Relaxed structures from a DFT study of the gas-phase silylation Ga(CH3)3 + SiHCl3 → Ga(SiCl3)(CH3)2 + CH4

They can include metastable forms and fragments. Learned potentials proposed many of the starting structures.

A free molecule (2 C, 3 Cl, 1 Ga, 6 H and 1 Si atoms, singlet), relaxed in ωB97X-D3(BJ):
13
pbc="F F F"
Ga -0.221 0.061 -0.207
C -0.696 -1.44 -1.374
H 0.169 -1.716 -1.999
H -0.941 -2.326 -0.766
H -1.549 -1.217 -2.031
C -1.112 1.803 -0.108
H -1.881 1.933 -0.883
H -1.589 1.916 0.88
H -0.373 2.616 -0.195
Cl 3.094 -1.483 0.486
Si 1.619 -0.305 1.294
Cl 0.951 -1.267 2.985
Cl 2.528 1.426 1.92
